Relaxed surfaces of Y2Hf2Mo7O28 (C2/c)

Miller indices refer to the conventional cell with roughly a = 21.1 Å, b = 10.0 Å, c = 14.0 Å, beta = 113.3°. A slab's termination, or an adsorbate's site, needn't be the most stable one. Unless it was free, the lattice is the bulk crystal's, which may come from another functional.

A (11-2) slab (8 Hf, 28 Mo, 112 O and 8 Y atoms), relaxed in r2SCAN with the first 96 atoms held:
156
Lattice="11.5035 0 0 -1.7939 20.0884 0 0 0 31.0429" pbc="T T F"
O 5.931 6.785 12.079
Mo 4.729 12.289 12.123
O 8.843 14.578 12.068
O 3.608 5.238 12.204
O -0.012 15.908 12.304
O 8.48 9.525 12.352
O 4.547 0.689 12.451
O 3.473 8.391 12.593
O -0.126 13.108 12.582
O 9.836 6.98 12.807
O 6.236 11.698 12.796
O 5.163 19.4 12.938
O 1.229 10.563 13.037
O 9.722 4.181 13.084
O 6.101 14.851 13.184
O 0.867 5.51 13.32
Mo 4.981 7.799 13.266
O 3.779 13.303 13.309
O 7.796 19.302 13.304
O 5.904 4.072 13.409
Mo 7.835 14.535 13.551
O 5.975 9.139 13.727
Mo 0.127 11.735 13.704
O 0.935 18.201 13.721
Hf 4.168 15.215 13.88
Mo 0.652 16.497 13.869
O 10.096 10.987 13.997
Y 2.929 0.456 14.147
Hf 10.519 5.656 14.279
Y 7.694 10.647 14.267
O 8.023 12.979 14.295
O 2.194 15.657 14.26
O -1.12 19.911 14.323
Mo 4.715 18.879 14.531
O 4.781 17.087 14.578
O 4.636 6.845 14.69
O 8.39 15.746 14.65
Mo 8.726 19.651 14.75
O 1.813 2.432 14.774
O 3.099 19.396 14.85
O 4.518 2.119 14.962
Mo 5.793 3.291 15.018
O -0.475 16.167 15.144
O 8.347 8.696 15.211
O -0.322 7.362 15.282
O 0.788 12.366 15.261
O 7.354 2.456 15.371
O 8.847 5.833 15.422
O 9.93 1.056 15.621
O -0.081 4.432 15.672
O 4.692 14.61 15.782
O 8.637 18.281 15.832
O 5.802 19.615 15.761
O 5.955 10.81 15.899
Mo 1.481 3.598 16.025
O 2.755 4.769 16.08
O 2.381 7.581 16.192
O 5.461 4.456 16.269
Mo 8.258 7.326 16.293
O 2.638 0.043 16.353
O 8.594 11.231 16.393
Mo 0.765 8.098 16.512
O 0.699 9.89 16.464
O 6.6 7.066 16.719
O 8.961 13.998 16.748
Hf 8.258 1.233 16.764
O 3.286 11.32 16.783
Y 9.29 16.33 16.776
Y 4.345 6.433 16.896
O 6.888 15.99 17.046
Mo 4.828 10.48 17.174
Hf 1.312 11.762 17.162
O 4.545 8.776 17.322
Mo 5.353 15.242 17.338
O -0.495 17.838 17.316
Mo 9.149 12.442 17.491
O 1.37 2.816 17.634
O 6.407 1.378 17.723
O 9.188 7.675 17.739
O 1.701 13.674 17.734
Mo 0.499 19.178 17.777
O -0.621 12.126 17.859
O 9.055 2.708 17.958
O 4.251 16.414 18.006
O 0.317 7.577 18.105
O -0.756 15.279 18.247
O 7.148 19.997 18.236
O 5.606 13.869 18.461
O 2.007 18.586 18.45
O 2.727 6.2 18.592
O 5.492 11.069 18.739
O 8.503 17.452 18.691
O 3.666 1.651 18.839
Mo 0.751 14.687 18.92
O 1.343 0.103 18.963
O 8.141 12.399 18.974
O 0.628 12.713 7.598
O -1.436 18.599 8.522
Mo 0.499 12.591 9.273
O 3.93 0.631 9.696
O 1.301 11.104 9.849
O 10.29 12.847 9.854
O 9.937 16.084 9.977
Mo 9.576 17.933 9.993
O 0.988 14.13 10.11
O 8.951 7.779 10.199
O 10.148 4.294 10.26
O 7.821 18.431 10.303
O 6.644 0.576 10.463
O 5.002 3.09 10.749
Mo 5.024 1.235 10.82
O 1.38 4.385 10.75
O 5.084 13.285 10.795
O 1.738 7.153 10.955
Hf -0.883 14.547 11
O 7.476 4.41 11.135
O -1.002 18.667 11.23
O -0.298 9.121 11.317
Y 1.902 9.483 11.253
O 9.125 1.92 11.39
Mo 9.126 3.707 11.448
Y 6.741 19.901 11.372
Hf 5.549 4.805 11.648
Mo 9.61 8.373 11.643
O 3.702 10.953 11.561
Mo 1.862 5.61 11.798
Mo 5.412 1.279 19.245
Hf 1.725 2.084 19.394
Mo 7.373 18.604 19.4
O 1.778 16.024 19.482
Mo 9.651 3.182 19.595
O 9.652 4.969 19.652
Y 10.242 7.076 19.671
O 5.778 17.855 19.726
O 6.482 8.31 19.813
Y 3.578 17.494 19.79
O -0.203 2.478 19.908
Hf 6.363 12.429 20.043
O 3.742 19.824 20.088
Mo 2.25 5.653 20.223
O 0.396 13.691 20.248
O 5.894 2.503 20.293
O 2.272 3.798 20.294
O 0.63 6.313 20.58
O 9.163 8.546 20.74
O 8.629 2.594 20.783
O 8.032 19.198 20.844
O 4.492 12.847 20.933
Mo 7.407 9.043 21.05
O 7.046 10.893 21.065
O 6.693 14.13 21.189
O 4.179 15.873 21.193
O 3.343 6.258 21.347
Mo 4.981 14.385 21.77
O 6.916 8.377 22.521
O 4.852 14.264 23.445

A (11-2) slab (12 Hf, 42 Mo, 168 O and 12 Y atoms), relaxed in r2SCAN with the first 94 atoms held:
234
Lattice="11.5035 0 0 -1.7939 20.0884 0 0 0 36.6971" pbc="T T F"
O 4.518 2.119 14.962
Mo 5.793 3.291 15.018
O -0.475 16.167 15.144
O 8.347 8.696 15.211
O -0.322 7.362 15.282
O 0.788 12.366 15.261
O 7.354 2.456 15.371
O 8.847 5.833 15.422
O 9.93 1.056 15.621
O -0.081 4.432 15.672
O 4.692 14.61 15.782
O 8.637 18.281 15.832
O 5.802 19.615 15.761
O 5.955 10.81 15.899
Mo 1.481 3.598 16.025
O 2.755 4.769 16.08
O 2.381 7.581 16.192
O 5.461 4.456 16.269
Mo 8.258 7.326 16.293
O 2.638 0.043 16.353
O 8.594 11.231 16.393
Mo 0.765 8.098 16.512
O 0.699 9.89 16.464
O 6.6 7.066 16.719
O 8.961 13.998 16.748
Hf 8.258 1.233 16.764
O 3.286 11.32 16.783
Y 9.29 16.33 16.776
Y 4.345 6.433 16.896
O 6.888 15.99 17.046
Mo 4.828 10.48 17.174
Hf 1.312 11.762 17.162
O 4.545 8.776 17.322
Mo 5.353 15.242 17.338
O -0.495 17.838 17.316
Mo 9.149 12.442 17.491
O 1.37 2.816 17.634
O 6.407 1.378 17.723
O 9.188 7.675 17.739
O 1.701 13.674 17.734
Mo 0.499 19.178 17.777
O -0.621 12.126 17.859
O 9.055 2.708 17.958
O 4.251 16.414 18.006
O 0.317 7.577 18.105
O -0.756 15.279 18.247
O 7.148 19.997 18.236
O 5.606 13.869 18.461
O 2.007 18.586 18.45
O 2.727 6.2 18.592
O 5.492 11.069 18.739
O 8.503 17.452 18.691
O 3.666 1.651 18.839
Mo 0.751 14.687 18.92
O 1.343 0.103 18.963
O 5.36 6.102 18.958
O 8.141 12.399 18.974
O 1.674 10.96 19.063
Mo 5.399 1.335 19.206
O 10.003 5.001 19.375
O 1.746 16.028 19.381
Mo 7.401 18.623 19.359
Hf 1.733 2.015 19.535
Mo 9.72 3.297 19.523
O 5.866 17.875 19.651
Y 10.203 7.344 19.801
O 11.262 2.457 19.914
Hf 6.29 12.544 19.933
Y 3.464 17.535 19.921
O 3.793 19.867 19.949
O 7.948 6.711 19.978
O 2.345 3.887 20.233
Mo 2.279 5.679 20.185
O 5.954 2.546 20.304
O 0.406 13.734 20.344
Mo 6.29 6.451 20.404
O 9.087 9.321 20.429
O 0.663 6.196 20.505
O 0.289 9.007 20.617
Mo 1.563 10.179 20.672
O 8.593 2.967 20.798
O 6.952 14.25 20.936
O 4.117 15.584 20.865
O 8.062 19.255 20.915
O 3.125 9.345 21.025
O 4.618 12.721 21.076
O 5.701 7.944 21.275
O 7.193 11.321 21.326
O 2.256 1.411 21.436
O 3.366 6.415 21.416
O 6.201 5.081 21.486
O 1.725 17.698 21.553
Mo 8.755 10.486 21.679
O 10.029 11.658 21.735
O 0.239 12.56 7.619
O -1.6 18.557 8.589
Mo 0.239 12.54 9.303
O 3.861 0.842 9.422
O 1.087 11.097 9.914
O 10.08 12.81 10.003
O 0.762 14.134 10.023
O 9.673 16.072 10.1
Mo 9.358 17.932 10.059
O 8.762 7.772 10.246
O 10.165 4.35 10.329
O 7.61 18.472 10.326
O 5.047 13.041 10.527
O 6.392 0.656 10.625
O 4.929 3.229 10.629
O 1.417 4.455 10.563
Mo 4.769 1.392 10.722
O 1.735 7.226 10.76
Hf -1.01 14.56 11.05
O 7.477 4.482 11.148
O 9.037 1.951 11.314
O -0.446 9.013 11.344
Y 1.746 9.46 11.304
O -1.223 18.649 11.305
O 3.564 10.84 11.45
Y 6.566 19.971 11.387
Mo 9.103 3.731 11.467
Hf 5.543 4.848 11.645
Mo 1.848 5.686 11.621
Mo 9.454 8.331 11.684
O 5.774 6.848 11.931
Mo 4.623 12.179 11.914
O 3.588 5.335 12.064
O 8.747 14.354 12.185
O 3.946 0.944 12.252
O -0.106 15.991 12.312
O 8.389 9.557 12.396
O -0.141 13.28 12.626
O 3.279 8.357 12.71
O 6.105 11.614 12.684
O 9.674 6.911 12.832
O 1.023 10.641 13.039
O 5.059 19.369 12.953
O 9.692 4.111 13.128
O 0.769 5.635 13.087
O 3.766 13.374 13.099
O 5.986 15.124 13.09
Mo 4.849 7.762 13.236
O 7.767 19.468 13.283
O 5.907 4.093 13.414
Mo 7.661 14.554 13.576
O 5.834 9.09 13.739
Mo -0.001 11.89 13.711
O 0.891 18.254 13.745
Mo 0.607 16.543 13.827
O 9.906 11.282 13.999
Hf 4.158 15.093 13.962
O 2.236 15.737 13.99
Y 2.912 0.471 14.179
Hf 10.504 5.691 14.192
Y 7.597 10.623 14.183
O -1.135 19.99 14.267
O 7.549 13.053 14.424
O 4.632 6.735 14.64
O 4.65 17.093 14.585
Mo 4.659 18.875 14.572
O 8.336 15.732 14.653
Mo 8.731 19.671 14.74
O 1.818 2.426 14.764
O 3.066 19.456 14.891
O 9.688 14.409 21.806
O 1.226 11.351 21.933
Mo 4.023 14.194 21.957
O 4.418 18.134 22.044
O 9.915 7.042 22.057
Mo 8.095 14.99 22.125
O 8.104 16.772 22.112
O 6.998 0.724 22.273
O 2.385 13.876 22.431
Y 6.95 3.154 22.514
Hf 4.044 8.086 22.506
Y 0.133 13.306 22.518
O 4.641 2.495 22.698
O -0.986 18.129 22.707
Hf 8.596 18.772 22.735
Mo 0.643 17.322 22.87
Mo 3.045 1.887 22.986
O 8.713 4.687 22.958
O 0.359 15.611 22.952
Mo 5.093 19.311 23.121
O 8.64 9.684 23.283
O 4.986 14.398 23.414
Mo 9.698 6.015 23.461
O 10.782 0.403 23.598
O 2.275 8.141 23.61
O 4.856 9.666 23.569
O 6.768 18.741 23.607
O 2.021 3.136 23.658
O 7.695 14.497 23.744
O 4.874 6.866 23.865
O 8.443 2.163 24.013
O -0.235 5.42 23.987
O 3.185 0.496 24.072
O 6.159 4.22 24.301
O -0.902 12.833 24.445
O 1.356 17.875 24.385
O 4.007 19.511 24.512
O -0.544 8.442 24.633
Mo 9.924 1.598 24.783
O 8.773 6.929 24.766
Mo 5.094 5.446 25.013
Mo 1.197 8.091 25.076
Hf 9.005 8.929 25.052
O 10.983 2.937 25.247
Mo 5.445 10.046 25.23
Y 6.188 13.894 25.31
Y 1.298 4.317 25.393
O 3.49 4.764 25.353
O 5.511 11.826 25.383
O 2.473 15.216 25.392
O 7.071 9.295 25.549
Hf 2.261 19.306 25.647
O 1.309 6.551 25.937
Mo 9.778 12.385 25.975
O 1.627 9.322 26.135
O 9.619 10.548 26.068
O 8.156 13.121 26.072
O 9.501 0.736 26.17
O 4.383 9.427 26.368
O 5.144 15.393 26.371
O 5.786 6.004 26.451
Mo 3.396 15.934 26.638
O 3.081 17.794 26.597
O 4.468 0.967 26.694
O 0.489 19.731 26.674
O 1.957 2.68 26.783
O -0.817 12.935 27.275
Mo 2.805 1.237 27.394
O 2.851 15.309 28.109
O 2.806 1.217 29.078

A (001) slab (4 Hf, 14 Mo, 56 O and 4 Y atoms), relaxed in r2SCAN with the first 34 atoms held:
78
Lattice="9.8646 0 0 -4.9323 10.3924 0 0 0 29.0663" pbc="T T F"
O -1.829 7.54 11.862
O 5.958 0.118 12.182
Hf -0.347 8.976 12.169
Mo -2.583 5.979 12.347
O -1.346 4.777 12.427
O 7.965 2.119 12.542
O 4.211 3.515 12.502
Mo -3.638 9.918 12.667
O -1.843 10.117 12.941
O 0.521 0.993 13.161
O 5.553 8.569 13.563
Y -0.105 3.192 13.7
O 6.541 6.123 13.908
O 0.096 8.186 14.023
O 0.842 5.401 14.124
Mo 3.786 3.436 14.241
O 2.113 3.01 14.469
O 2.819 7.382 14.598
Mo 1.146 6.956 14.825
O 4.09 4.991 14.942
O 4.836 2.206 15.044
O -1.608 4.27 15.158
Y 5.037 7.2 15.367
O -0.621 1.824 15.504
O 4.412 9.399 15.905
O 6.775 0.275 16.126
Mo 8.57 0.475 16.399
O -3.033 8.273 16.524
O 6.278 5.615 16.639
O 0.722 6.877 16.564
Mo 7.515 4.413 16.72
Hf 5.28 1.416 16.897
O -1.026 10.275 16.884
O 6.762 2.852 17.204
O -0.348 8.824 7.513
O 3.933 1.024 8.162
O -3.111 9.426 8.226
Mo -1.321 9.781 8.522
O 1.648 6.502 8.919
Y 4.93 10.032 9.093
O 0.744 1.674 9.277
O 0.12 4.361 9.292
O 3.006 3.603 9.589
O 3.53 8.396 9.558
Mo 1.204 3.25 9.943
O 7.966 0.682 10.142
Mo 2.432 7.178 10.236
O -0.814 9.503 10.297
O 5.89 2.623 10.557
Hf 4.536 4.183 10.698
O 3.451 5.888 11.018
O -4 9.632 10.977
O 6.111 5.452 11.07
Mo 6.938 1.38 11.353
O 1.228 7.782 11.442
O 1.007 3.278 11.699
O 3.925 7.114 17.367
O 3.704 2.611 17.624
Mo -2.006 9.013 17.714
O 1.482 4.505 18.049
O -1.179 4.941 17.996
O 8.932 0.761 18.089
Hf 0.396 6.209 18.368
O -0.958 7.77 18.509
O 5.746 0.889 18.77
Mo 2.5 3.214 18.83
O -3.034 9.711 18.924
Mo 3.728 7.142 19.123
O 1.403 1.997 19.509
O 1.927 6.789 19.477
O 4.812 6.031 19.775
O 4.188 8.718 19.79
Y 0.002 0.361 19.973
O 3.284 3.89 20.148
Mo 6.253 0.612 20.544
O 8.043 0.967 20.84
O 0.999 9.368 20.904
O 5.28 1.569 21.554

A (11-1) slab (8 Hf, 28 Mo, 112 O and 8 Y atoms), relaxed in r2SCAN with the first 82 atoms held:
156
Lattice="11.5035 0 0 2.4357 14.36 0 0 0 32.5352" pbc="T T F"
Hf 3.245 0.47 12.041
Mo 9.211 2.838 11.954
Hf 3.42 9.785 12.584
Mo 8.958 7.416 12.672
O 5.459 5.469 12.832
Mo 8.146 12.25 12.836
O 6.585 13.156 12.84
O 8.866 1.401 12.887
O 10.205 3.889 12.905
O 10.466 6.607 13.057
O 1.573 0.182 13.161
O 9.421 13.305 13.348
O 4.104 7.988 13.415
O 12.126 12.943 13.398
O 13.072 9.541 13.523
O 3.907 1.643 13.635
O 2.822 5.481 13.881
Mo 4.357 6.283 13.907
Y 11.924 5.062 13.996
O 8.036 10.898 14.007
O 1.073 2.897 14.095
O 8.008 7.881 14.161
O 4.217 10.671 14.263
Mo 0.984 1.211 14.551
O 6.611 1.485 14.558
O 10.331 9.353 14.656
Y 8.574 0.153 14.753
O 10.829 0.805 14.84
O 12.252 7.195 14.939
Mo 12.064 8.917 14.869
Mo 4.994 1.835 15.056
Hf 8.398 9.413 15.439
O 10.184 4.569 15.56
O 5.018 6.251 15.586
O 4.929 3.501 15.717
Mo 4.882 10.596 15.933
O 1.914 0.963 16.017
O 6.424 9.67 15.962
O 8.774 2.139 16.067
O 1.32 4.762 16.18
O 9.392 13.631 16.22
O 4.547 0.729 16.315
O 12.619 9.598 16.355
O 5.165 12.221 16.468
O 12.026 13.397 16.518
Mo 9.058 3.764 16.602
O 7.516 4.69 16.573
O 9.01 10.859 16.818
O 8.922 8.109 16.949
O 3.755 9.791 16.975
Hf 5.541 4.947 17.096
Mo 8.945 12.525 17.479
O 1.687 7.165 17.596
Mo 1.875 5.442 17.666
O 3.11 13.555 17.695
Y 5.365 14.207 17.782
O 3.608 5.007 17.879
O 7.328 12.875 17.977
Mo 12.955 13.149 17.985
O 9.722 3.689 18.272
O 5.931 6.479 18.374
O 12.866 11.463 18.44
O 5.904 3.462 18.528
Y 2.016 9.298 18.539
Mo 9.583 8.077 18.628
O 11.117 8.879 18.654
O 10.032 12.717 18.901
O 0.867 4.819 19.013
O 1.813 1.417 19.137
O 9.836 6.372 19.12
O 4.518 1.055 19.187
O 12.366 14.178 19.374
O 3.473 7.753 19.478
O 3.734 10.471 19.63
O 5.074 12.959 19.648
O 7.354 1.204 19.695
Mo 5.793 2.11 19.699
O 8.48 8.891 19.703
Mo 4.981 6.944 19.864
Hf 10.519 4.575 19.951
Hf 10.694 13.89 20.494
Mo 4.729 11.522 20.581
O 4.439 12.73 7.858
O 5.136 0.937 8.119
O 2.337 8.472 8.112
O 11.382 0.294 8.448
O 5.069 9.57 8.645
Mo 3.538 13.369 9.121
O 7.767 0.765 9.249
O 1.556 3.761 9.219
Hf 9.757 0.801 9.431
O 11.329 8.971 9.423
Mo 5.997 1.4 9.484
O 6.039 3.161 9.511
Mo 1.531 8.268 9.584
O 7.651 9.441 9.689
O 2.464 12.14 9.727
O 1.456 6.592 9.909
O 5.79 7.198 9.998
Mo 5.927 8.99 9.964
Y 9.71 10.092 10.149
O 10.056 2.476 10.339
O 4.659 13.935 10.447
O 3.891 4.803 10.621
Mo 2.291 3.965 10.727
Y 6.032 5.137 10.734
O 5.123 0.749 10.917
O 12.527 14.043 10.942
O 2.506 9.049 10.97
O 11.467 11.335 11.205
O 8.546 11.737 11.213
O 2.684 2.262 11.29
O 5.211 9.741 11.482
O 7.696 3.634 11.607
O 7.979 6.438 11.62
Mo 12.675 12.421 11.839
O 1.16 4.654 11.9
O 9.42 8.917 11.879
O 2.744 11.701 12.236
O 11.196 2.659 20.3
O 12.78 9.706 20.635
Mo 1.265 1.938 20.696
O 4.519 5.443 20.656
O 5.96 7.922 20.915
O 6.243 10.726 20.928
O 8.729 4.619 21.053
O 11.255 12.098 21.245
O 5.393 2.623 21.322
O 2.472 3.025 21.33
O 1.412 0.317 21.593
O 11.434 5.311 21.565
O 8.816 13.611 21.618
Y 7.907 9.223 21.802
Mo 11.648 10.395 21.808
O 10.049 9.557 21.915
O 9.28 0.425 22.088
O 3.883 11.884 22.197
Y 4.229 4.268 22.387
O 8.15 7.162 22.538
Mo 8.012 5.37 22.572
O 12.483 7.768 22.627
O 11.475 2.22 22.809
O 6.288 4.919 22.846
Mo 12.409 6.092 22.952
O 7.901 11.199 23.025
O 2.61 5.388 23.112
Mo 7.943 12.96 23.051
Hf 4.182 13.559 23.104
O 12.383 10.599 23.317
O 6.172 13.595 23.286
Mo 10.402 0.991 23.414
O 8.871 4.79 23.891
O 2.557 14.066 24.087
O 11.602 5.888 24.423
O 8.803 13.423 24.417
O 9.501 1.63 24.677

A (11-1) slab (12 Hf, 42 Mo, 168 O and 12 Y atoms), relaxed in r2SCAN with the first 90 atoms held:
234
Lattice="11.5035 0 0 2.4357 14.36 0 0 0 40.445" pbc="T T F"
Mo 4.882 10.596 15.933
O 1.914 0.963 16.017
O 6.424 9.67 15.962
O 8.774 2.139 16.067
O 1.32 4.762 16.18
O 9.392 13.631 16.22
O 4.547 0.729 16.315
O 12.619 9.598 16.355
O 5.165 12.221 16.468
O 12.026 13.397 16.518
Mo 9.058 3.764 16.602
O 7.516 4.69 16.573
O 9.01 10.859 16.818
O 8.922 8.109 16.949
O 3.755 9.791 16.975
Hf 5.541 4.947 17.096
Mo 8.945 12.525 17.479
O 1.687 7.165 17.596
Mo 1.875 5.442 17.666
O 3.11 13.555 17.695
Y 5.365 14.207 17.782
O 3.608 5.007 17.879
O 7.328 12.875 17.977
Mo 12.955 13.149 17.985
O 9.722 3.689 18.272
O 5.931 6.479 18.374
O 12.866 11.463 18.44
O 5.904 3.462 18.528
Y 2.016 9.298 18.539
Mo 9.583 8.077 18.628
O 11.117 8.879 18.654
O 10.032 12.717 18.901
O 0.867 4.819 19.013
O 1.813 1.417 19.137
O 9.836 6.372 19.12
O 4.518 1.055 19.187
O 12.366 14.178 19.374
O 3.473 7.753 19.478
O 3.734 10.471 19.63
O 5.074 12.959 19.648
O 7.354 1.204 19.695
Mo 5.793 2.11 19.699
O 8.48 8.891 19.703
Mo 4.981 6.944 19.864
Hf 10.519 4.575 19.951
Hf 10.694 13.89 20.494
Mo 4.729 11.522 20.581
Mo 1.481 1.996 20.746
O 11.423 2.902 20.75
O 12.733 9.575 20.742
O 4.636 5.507 20.797
O 5.975 7.995 20.815
O 6.236 10.713 20.967
O 8.847 4.288 21.071
O 5.461 2.689 21.308
O 2.755 3.051 21.258
O 11.377 12.094 21.325
O 8.843 13.647 21.432
O 11.181 5.748 21.544
O 10.096 9.586 21.791
Mo 11.63 10.389 21.817
O 1.37 0.644 21.917
Y 7.694 9.167 21.906
O 8.347 7.003 22.005
O 3.779 11.986 22.071
O 9.055 0.416 22.173
Mo 8.258 5.317 22.46
O 2.381 5.591 22.468
O 6.101 13.458 22.566
Y 4.345 4.259 22.663
O 6.6 4.911 22.75
O 8.023 11.3 22.849
Mo 7.835 13.023 22.779
Mo 12.268 5.94 22.966
Hf 4.168 13.519 23.349
O 5.955 8.675 23.47
O 12.291 10.357 23.496
O 12.203 7.606 23.627
Mo 9.72 0.342 23.843
O 9.188 5.069 23.927
O 13.697 13.776 23.872
O 4.545 6.245 23.977
O 2.727 3.377 24.13
O 8.594 8.867 24.089
O 11.821 4.834 24.225
O 8.39 13.704 24.265
O 10.003 1.966 24.378
O 5.36 3.143 24.428
Mo 4.828 7.869 24.512
O 3.286 8.796 24.483
O 4.586 13.575 7.428
O 5.255 1.229 7.926
O 2.385 8.24 8.128
O 11.238 0.546 8.503
O 5.214 9.644 8.58
Mo 3.653 13.734 8.82
O 7.79 0.887 9.241
O 1.512 3.822 9.196
O 2.953 12.221 9.158
Mo 6.058 1.633 9.341
O 6.166 3.393 9.418
O 11.402 8.776 9.448
Mo 1.585 8.082 9.604
Hf 9.726 0.874 9.659
O 7.746 9.366 9.74
O 5.76 7.215 9.886
Mo 5.997 8.981 9.907
O 1.562 6.406 10.036
O 4.715 14.233 10.246
Y 9.806 9.954 10.254
O 9.915 2.594 10.544
O 5.095 1.021 10.725
Mo 2.167 4.2 10.708
O 3.822 4.948 10.683
Y 5.971 5.207 10.807
O 2.539 8.957 10.931
O 12.577 13.857 10.976
O 11.534 11.195 11.203
O 2.64 2.519 11.332
O 8.742 11.675 11.286
O 5.26 9.692 11.449
O 7.852 6.469 11.598
Hf 3.259 0.704 11.805
O 7.487 3.721 11.846
O 0.941 4.685 11.911
O 9.603 8.714 11.947
Mo 12.637 12.313 11.959
Mo 8.997 2.882 12.135
O 2.782 11.666 12.055
Hf 3.502 9.744 12.477
O 6.719 13.282 12.536
Mo 8.858 7.32 12.74
O 8.671 1.281 12.755
Mo 8.187 12.318 12.827
O 5.462 5.554 12.953
O 1.716 0.265 13.108
O 10.023 3.707 13.229
O 10.162 6.318 13.269
O 3.915 7.948 13.429
O 9.426 13.365 13.428
O 13.091 9.7 13.528
O 12.074 12.726 13.536
O 4.062 1.617 13.585
O 2.803 5.379 13.923
Y 11.921 5.021 14.029
Mo 4.265 6.289 13.993
O 7.973 10.982 14.022
O 1.066 2.874 14.145
O 7.893 7.918 14.147
O 4.282 10.611 14.25
Mo 1.021 1.177 14.515
O 6.675 1.53 14.637
O 10.844 0.714 14.683
O 10.324 9.383 14.658
Y 8.579 0.153 14.795
O 12.282 7.261 14.762
Mo 12.085 8.991 14.825
Mo 5.027 1.842 15.062
Hf 8.393 9.453 15.442
O 10.209 4.607 15.636
O 4.92 3.53 15.7
O 4.919 6.318 15.666
O 2.354 0.575 24.745
O 4.791 12.148 24.779
O 11.004 13.859 24.809
Hf 12.82 9.013 25.003
Mo 2.247 2.264 25.383
Y 10.198 3.952 25.65
Mo 9.128 9.475 25.62
O 8.931 11.204 25.683
O 0.599 2.575 25.808
O 7.933 3.391 25.762
O 10.889 9.083 25.787
Mo 6.253 2.928 25.93
O 5.428 7.854 26.195
O 6.208 1.232 26.3
O 1.816 10.547 26.298
O 1.736 7.483 26.423
Y 9.293 13.444 26.416
Mo 5.445 12.177 26.452
O 6.906 13.087 26.522
O 3.212 2.488 26.86
O 9.139 5.739 26.908
O 8.122 8.766 26.917
O 11.788 5.101 27.017
O 5.794 10.518 27.016
O 8.754 0.399 27.216
O 11.051 12.148 27.176
O 5.558 3.841 27.337
O 4.248 12.912 27.492
Mo 1.522 6.148 27.618
O 10.106 2.824 27.69
Mo 12.356 11.145 27.705
O 2.99 5.183 27.909
Hf 6.208 8.722 27.968
Mo 9.781 1.223 28.31
O 6.928 6.8 28.39
Mo 8.576 6.153 28.486
O 11.61 9.751 28.498
O 8.769 13.78 28.534
O 11.29 0.385 28.599
Hf 4.014 3.401 28.64
O 13.361 11.996 28.847
O 4.449 8.774 28.996
O 4.633 1.587 29.113
O 12.471 6.791 29.159
O 9.679 7.27 29.242
O 8.636 4.609 29.469
O 7.171 9.508 29.514
Y 3.738 13.258 29.638
O 2.178 3.085 29.72
Mo 7.542 14.266 29.737
O 5.888 13.517 29.762
O 8.862 1.511 29.901
O 4.994 4.233 30.199
Y 11.407 8.512 30.191
O 8.147 12.06 30.409
Mo 3.712 9.484 30.538
O 3.949 11.251 30.559
O 1.964 9.099 30.705
Hf 9.051 3.231 30.786
Mo 8.125 10.384 30.841
O 1.108 0.713 31.027
O 9.811 9.69 30.997
Mo 1.216 2.472 31.104
O 5.762 0.284 31.249
O 10.988 3.219 31.204
O 6.756 6.245 31.287
Mo 6.056 4.732 31.625
O 7.539 3.56 31.942
O 4.495 8.821 31.865
O 7.325 10.226 32.317
O 2.019 2.877 32.519
O 5.124 4.891 33.017
